Relaxed structures from a DFT study of an O vacancy near the interface of monoclinic HfO2(001) on amorphous SiO2

They can include metastable forms and reference structures, such as a clean host or a free molecule. Learned potentials proposed many of the starting structures, and made any amorphous part.

A periodic cell (Hf100O355Si78), relaxed in HSE06:
533
Lattice="11.5873 11.5557 0 -11.3424 11.5557 0 0 0 26.6217" pbc="T T T"
O -0.963 1.832 0.111
O 0.532 4.083 0.059
O 2.882 8.649 0.084
O -3.518 8.839 0.112
O 7.944 8.84 0.109
O -8.007 11.328 0.098
O 3.457 11.328 0.092
O -0.841 13.389 0.114
O 0.653 15.638 0.06
O 3.003 20.203 0.094
O 1.185 6.739 0.218
O 1.305 18.294 0.215
O -5.179 15.711 0.315
O 6.285 15.713 0.316
O -1.825 5.302 0.535
O 0.596 9.308 0.523
O -8.557 13.857 0.517
O 2.909 13.856 0.523
O -1.705 16.856 0.528
O 0.715 20.866 0.515
O -3.88 11.817 0.626
O 7.582 11.823 0.622
Hf -5.77 11.41 0.683
Hf 5.694 11.414 0.682
O -6.001 7.021 0.763
O 5.464 7.025 0.752
Hf 3.556 6.791 0.949
Hf -1.46 9.019 0.98
Hf 3.676 18.346 0.951
Hf -1.341 20.575 0.977
Hf 0.788 2.235 1.226
Hf 0.91 13.788 1.23
Hf -3.704 4.495 1.259
Hf -3.581 16.046 1.258
Hf -2.213 12.347 1.416
Hf 9.249 12.351 1.412
Hf -6.613 14.754 1.395
Hf 4.853 14.758 1.396
Hf 2.415 10.103 1.549
Hf 0.135 5.592 1.593
Hf -9.056 10.103 1.556
Hf 0.254 17.145 1.589
Hf -4.637 7.997 1.684
Hf 6.824 7.999 1.681
O 3.625 4.911 1.764
O -10.145 11.873 1.783
O 1.317 11.867 1.782
O -3.026 14.244 1.822
O 8.439 14.249 1.821
O 3.741 16.467 1.763
O -5.605 9.737 1.894
O 5.863 9.742 1.893
O -0.824 7.363 2.021
O -0.712 18.912 2.009
O -1.328 10.692 2.408
O 10.128 10.695 2.402
O -5.868 13.009 2.366
O 5.6 13.015 2.366
O 0.907 3.776 2.547
O -3.707 6.176 2.476
O 1.035 15.335 2.549
O -3.6 17.729 2.469
O -8.176 8.36 2.57
O 3.304 8.366 2.552
O -0.641 1.747 2.742
O -2.841 8.673 2.727
O 8.619 8.671 2.723
O -0.515 13.303 2.746
O 1.677 6.265 2.829
O -7.606 10.965 2.787
O 3.864 10.976 2.775
O -5.036 15.577 2.832
O 6.432 15.585 2.832
O 1.799 17.83 2.827
O -7.798 14.411 3.228
O 3.681 14.422 3.237
O -1.017 16.673 3.229
O -1.122 5.133 3.25
O 1.279 9.748 3.299
O -3.194 12.114 3.289
O 8.267 12.118 3.288
O 1.372 21.295 3.272
O -5.573 7.586 3.494
O 5.879 7.587 3.492
Hf 2.62 4.621 3.699
Hf -1.958 6.984 3.725
Hf -6.624 9.353 3.749
Hf 4.831 9.361 3.739
Hf -11.128 11.557 3.656
Hf 0.349 11.558 3.667
Hf -4.194 13.848 3.692
Hf 7.27 13.852 3.692
Hf 2.748 16.182 3.699
Hf -1.847 18.528 3.712
Hf -7.371 12.613 4.033
Hf 4.097 12.615 4.032
Hf 1.767 7.941 4.13
Hf -2.79 10.303 4.107
Hf 8.661 10.305 4.104
Hf 1.894 19.491 4.133
Hf -0.604 3.354 4.161
Hf -5.14 5.698 4.184
Hf -0.481 14.912 4.159
Hf -5.029 17.251 4.178
O -9.405 12.344 4.414
O 2.063 12.378 4.398
O -2.607 3.045 4.511
O 4.322 5.395 4.483
O -4.802 10.027 4.465
O 6.651 10.031 4.46
O -2.484 14.596 4.513
O 4.45 16.955 4.483
O -0.209 7.614 4.577
O -0.114 19.114 4.569
O 10.542 10.556 5.048
O -5.479 12.875 5.037
O 5.985 12.878 5.038
O 1.305 3.632 5.104
O -3.238 5.94 5.125
O -0.909 10.559 5.053
O 1.432 15.198 5.106
O -3.129 17.491 5.121
O -7.819 8.255 5.161
O 3.589 8.28 5.158
O -0.311 1.467 5.338
O 4.368 10.722 5.341
O -0.186 13.029 5.34
O 2.071 6.058 5.413
O -2.481 8.386 5.381
O -7.081 10.723 5.351
O -4.735 15.338 5.389
O 6.732 15.34 5.389
O 2.195 17.635 5.416
O -2.387 19.941 5.373
O -3.181 11.307 5.924
O 8.275 11.298 5.928
O -7.745 13.603 5.903
O 3.721 13.593 5.913
O 1.487 20.53 5.92
O -0.964 4.385 5.962
O 5.947 6.606 6.046
O -0.842 15.945 5.957
O -5.498 6.6 6.056
Hf 1.594 1.737 6.285
Hf -2.98 4.059 6.35
Hf -0.558 8.63 6.345
Hf -5.178 10.961 6.297
Hf 6.267 10.96 6.295
Hf 1.719 13.301 6.281
Hf -2.859 15.614 6.348
Hf -0.489 20.178 6.343
Hf 3.922 6.35 6.378
Hf 4.06 17.917 6.377
Hf 3.042 9.631 6.707
Hf -8.357 9.657 6.746
Hf -1.437 11.979 6.71
Hf 10.022 11.974 6.712
Hf -6.022 14.306 6.718
Hf 5.444 14.311 6.72
Hf 0.777 5.061 6.789
Hf -3.746 7.355 6.797
Hf 0.899 16.625 6.79
Hf -3.645 18.905 6.791
O -9.326 11.445 7.043
O 2.093 11.414 6.997
O 4.369 4.534 7.143
O -4.737 9.128 7.109
O 6.717 9.125 7.099
O -2.368 13.796 7.138
O 9.092 13.792 7.134
O 4.49 16.09 7.141
O -0.133 6.866 7.233
O -0.025 18.415 7.239
O -0.585 10.284 7.634
O -0.466 21.833 7.644
O 1.651 3.35 7.714
O -5.132 12.605 7.659
O 6.33 12.607 7.657
O 1.773 14.912 7.712
O -2.889 5.654 7.773
O -7.462 7.96 7.767
O 3.981 7.965 7.753
O -2.773 17.212 7.771
O 0.103 1.287 7.949
O -6.676 10.517 7.932
O 4.785 10.52 7.923
O 2.45 5.904 8.038
O 0.232 12.844 7.95
O -4.32 15.179 7.994
O 7.145 15.181 7.994
O 2.574 17.473 8.04
O -1.989 19.746 8.033
O -2.108 8.187 8.053
O 1.927 9.258 8.423
O -2.514 11.636 8.518
O 8.949 11.637 8.52
O -7.061 13.984 8.536
O 4.405 13.988 8.538
O 2.132 20.856 8.507
O -0.309 4.706 8.616
O -0.187 16.263 8.617
O -4.794 7.036 8.682
O 6.657 7.032 8.671
Hf -5.796 8.804 8.941
Hf 5.66 8.811 8.925
Hf -10.378 11.111 8.875
Hf 1.076 11.106 8.862
Hf -3.432 13.427 8.903
Hf 8.032 13.426 8.902
Hf 3.324 4.2 8.974
Hf 3.447 15.763 8.972
Hf -1.234 6.51 9.071
Hf -1.111 18.067 9.068
Hf -6.641 12.149 9.287
Hf 4.826 12.147 9.275
Hf 0.157 2.892 9.373
Hf -4.365 5.206 9.438
Hf 2.481 7.546 9.436
Hf -2.094 9.83 9.358
Hf 9.374 9.83 9.358
Hf 0.28 14.45 9.373
Hf -4.244 16.763 9.435
Hf 2.612 19.109 9.454
O 2.823 11.798 9.64
O -4.076 9.536 9.735
O 7.387 9.53 9.726
O -8.637 11.811 9.666
O -1.829 2.438 9.87
O 0.526 7.089 9.926
O -1.705 13.991 9.871
O -6.249 16.445 9.861
O 5.217 16.45 9.86
O 0.65 18.656 9.924
O -0.214 10.133 10.194
O -0.089 21.688 10.2
O 2.019 3.178 10.305
O -4.757 12.398 10.254
O 6.708 12.396 10.25
O 2.142 14.733 10.302
O -2.503 5.376 10.399
O -7.04 7.736 10.39
O 4.417 7.735 10.374
O -2.382 16.931 10.395
O 0.464 0.99 10.547
O -6.328 10.227 10.514
O 5.136 10.227 10.504
O 0.587 12.544 10.541
O -4.006 14.846 10.53
O 7.458 14.845 10.53
O 2.83 5.601 10.629
O 2.955 17.153 10.636
O -1.77 7.91 10.737
O -1.649 19.466 10.731
O 2.109 8.845 11.062
O -2.497 10.948 11.14
O 8.967 10.946 11.136
O -7.027 13.176 11.066
O 4.436 13.167 11.06
O 2.232 20.386 11.108
O -0.213 3.866 11.254
O -0.091 15.423 11.251
O -4.751 6.116 11.518
Hf -9.024 12.763 11.526
Hf 2.441 12.762 11.513
O -4.63 17.677 11.512
Hf -2.249 3.623 11.587
Hf 4.707 5.925 11.619
Hf -4.404 10.455 11.607
Hf 7.059 10.452 11.599
Hf -2.127 15.179 11.585
Hf 4.831 17.477 11.626
Hf 0.113 8.249 11.704
Hf 0.237 19.8 11.711
Hf -0.71 11.534 11.828
Hf 10.753 11.528 11.83
Hf -5.215 13.755 11.793
Hf 6.247 13.75 11.789
Hf -7.614 9.463 11.899
Hf 3.848 9.464 11.881
Hf 1.554 4.592 12.026
Hf 1.675 16.144 12.031
O -8.445 11.137 12.343
O 3.009 11.132 12.328
Hf -3.054 7.028 12.389
O -3.943 8.755 12.379
O 7.522 8.756 12.377
Hf -2.933 18.584 12.386
O -6.336 15.413 12.487
O 5.127 15.408 12.484
O 1.465 6.887 12.566
O 1.584 18.422 12.572
O -0.444 9.837 12.702
O -0.329 21.388 12.708
O 2.539 2.891 12.844
O -1.711 13.203 12.795
O 9.753 13.2 12.794
O 2.661 14.439 12.84
O -4.142 12.227 12.878
O 7.322 12.223 12.874
O -7.462 7.701 12.996
O 4.003 7.711 12.985
O -3.731 14.625 13.039
O 7.732 14.622 13.036
O -2.114 4.938 13.087
O -6.012 10.506 13.087
O 5.447 10.508 13.076
O -1.996 16.496 13.084
O -0.982 7.068 13.177
O -10.655 12.203 13.152
O 0.809 12.207 13.15
O -0.86 18.62 13.177
O 3.284 5.393 13.262
O 3.407 16.939 13.271
Si -7.348 14.663 13.54
Si 4.115 14.659 13.538
O 0.477 4.787 13.648
Si 2.716 6.885 13.583
O -6.566 13.156 13.598
O 4.9 13.154 13.592
Si -3.098 13.259 13.644
Si 8.365 13.255 13.641
Si 2.837 18.431 13.588
O 0.591 16.328 13.65
Si -0.879 5.58 13.936
Si -0.759 17.131 13.936
Si -6.314 11.609 14.234
Si 5.151 11.607 14.227
O 1.6 9.82 14.265
O 1.722 21.372 14.267
O -3.391 6.921 14.367
O -3.27 18.479 14.366
Si -10.645 11.274 14.465
Si 0.819 11.277 14.462
O 2.308 7.406 15.061
O -0.685 11.01 15.056
O 10.781 11.01 15.06
O -7.547 11.058 15.075
O 3.914 11.062 15.066
O -7.449 15.077 15.052
O 4.011 15.064 15.052
O 2.425 18.956 15.064
O -3.149 13.236 15.266
O 8.313 13.232 15.263
O -5.21 11.807 15.383
O 6.253 11.802 15.379
O -1.055 5.37 15.535
Si 1.617 8.797 15.534
O -0.937 16.924 15.535
Si 1.736 20.349 15.536
O -2.496 9.094 15.565
O 8.966 9.096 15.564
O -9.838 11.954 15.717
O 1.624 11.956 15.716
Si -3.235 7.649 15.777
Si -3.115 19.206 15.776
O 0.074 8.642 15.961
Si -1.11 9.764 16.012
O 0.192 20.195 15.961
Si -0.99 21.319 16.013
Si -4.456 12.942 16.231
Si 7.006 12.938 16.228
Si -8.571 11.122 16.303
Si 2.894 11.126 16.298
O -4.691 7.851 16.423
O 6.772 7.85 16.423
O -5.347 14.295 16.433
O 6.115 14.291 16.432
Si -6.74 15.138 16.487
Si 4.722 15.135 16.486
O -9.008 9.592 16.677
O 2.46 9.596 16.674
O 4.771 5.156 16.782
O 4.89 16.71 16.776
O -2.435 6.872 16.982
O -2.312 18.43 16.981
Si -1.208 5.831 17.073
Si -1.086 17.387 17.073
O -1.228 10.316 17.508
O 10.235 10.313 17.51
O -7.815 14.518 17.507
O 3.649 14.523 17.513
O 0.154 6.549 17.569
O -7.942 11.874 17.57
O 3.527 11.879 17.563
O 0.278 18.102 17.566
O -6.888 7.705 17.656
O 4.576 7.706 17.659
O -4.139 12.333 17.692
O 7.323 12.33 17.689
Si -5.38 8.314 17.789
Si 6.084 8.313 17.79
Si 4.2 6.148 17.932
O -5.146 9.9 17.877
O 6.32 9.898 17.878
Si 4.323 17.703 17.929
O 2.621 5.994 18.127
O 2.746 17.55 18.129
O -1.444 4.666 18.218
O -1.323 16.223 18.218
Si -8.269 13.246 18.373
Si 3.196 13.246 18.372
O 1.502 1.715 18.702
Si -4.432 11.084 18.713
Si 7.033 11.084 18.713
O 1.623 13.266 18.701
Si 1.2 6.362 18.775
Si 1.323 17.917 18.774
Si -1.4 10.586 19.074
Si 10.065 10.586 19.075
O -4.812 7.694 19.189
O 6.654 7.692 19.189
O 4.973 5.662 19.261
O 5.101 17.216 19.256
O -2.996 10.695 19.37
O 8.469 10.697 19.372
O -0.601 11.931 19.446
O 10.866 11.932 19.443
O 1.323 7.713 19.631
O 1.443 19.27 19.628
Si -0.753 4.374 19.688
O 0.655 5.175 19.724
O -7.365 13.286 19.692
O 4.097 13.283 19.692
Si -0.63 15.93 19.687
O 0.777 16.731 19.723
Si 0.387 1.467 19.853
O -0.716 9.388 19.928
O -5.511 11.394 19.869
O 5.953 11.395 19.87
Si 0.509 13.022 19.853
O -0.595 20.945 19.931
O -0.445 2.83 20.002
O -0.322 14.386 20
Si -5.325 6.433 20.056
Si 6.139 6.432 20.057
O -4.087 5.453 20.325
O -3.966 17.005 20.322
Si 0.727 8.915 20.5
O -9.642 10.119 20.456
O 1.822 10.119 20.457
Si 0.85 20.471 20.5
Si -6.521 12.345 20.685
Si 4.943 12.344 20.686
O -1.674 4.862 20.927
O -1.552 16.417 20.926
O -10.156 12.549 21.202
O 1.309 12.55 21.202
O -6.004 6.828 21.482
O 5.463 6.827 21.485
O -5.51 13.276 21.517
O 5.953 13.277 21.517
Si -3.138 5.013 21.554
Si -9.264 11.232 21.585
Si 2.201 11.232 21.585
O -7.661 11.544 21.551
O 3.804 11.544 21.552
Si -3.017 16.568 21.552
O -6.115 15.757 21.992
O 5.35 15.758 21.993
O 0.552 8.476 22.053
O -3.593 15.15 22.149
O 7.871 15.15 22.148
O 0.677 20.03 22.053
Si -5.094 14.56 22.377
Si 6.37 14.56 22.377
Si 5.035 5.705 22.568
Si 5.157 17.263 22.569
O -3.169 6.19 22.69
O -3.049 17.749 22.685
O -9.743 10.602 23.021
O 1.72 10.602 23.021
O 3.542 5.827 23.108
O 3.666 17.385 23.11
Si 0.749 9.329 23.41
Si 0.875 20.884 23.41
O -5.461 5.848 23.855
O -5.281 14.032 23.905
O 6.183 14.034 23.905
O -5.34 17.4 23.855
Si -4.065 6.611 23.99
O -0.685 9.812 23.951
Si -3.945 18.167 23.986
O -0.56 21.366 23.951
O -4.338 8.173 24.255
O 7.122 8.174 24.253
O -1.202 12.253 24.341
O 10.264 12.251 24.337
O -0.224 2.98 24.425
O 1.71 4.673 24.367
O -0.103 14.537 24.426
O 1.835 16.227 24.37
O -3.177 10.413 24.502
O 8.288 10.41 24.497
Si 3.219 5.174 24.563
O 1.332 8.406 24.6
O -7.808 12.988 24.594
O 3.655 12.994 24.594
Si 3.342 16.732 24.564
O 1.462 19.963 24.599
O -0.751 5.494 24.767
Si -1.65 10.763 24.806
Si 9.814 10.761 24.803
O -0.626 17.052 24.765
Si -6.532 13.988 24.904
Si 4.933 13.991 24.905
O -7.199 15.446 24.934
O 4.269 15.45 24.936
Si 0.335 4.353 25.073
Si 0.458 15.91 25.073
Si -0.365 1.607 25.214
Si -0.243 13.166 25.217
O -3.312 6.031 25.305
Si -4.182 9.415 25.299
Si 7.281 9.415 25.296
O -3.189 17.587 25.298
O 3.447 6.218 25.712
O -5.511 10.199 25.721
O 5.953 10.203 25.719
O -10.206 12.63 25.682
O 1.258 12.635 25.685
O 3.572 17.777 25.713
Si -1.775 6.211 25.784
Si -1.654 17.768 25.778
O -1.314 7.714 26.021
Si -8.571 12.653 25.987
Si 2.894 12.657 25.987
O -1.195 19.272 26.014
Si 1.383 8.217 26.197
Si 1.506 19.773 26.197
O -1.484 10.758 26.423
O 9.977 10.759 26.42
O -6.129 13.388 26.375
O 5.334 13.39 26.375
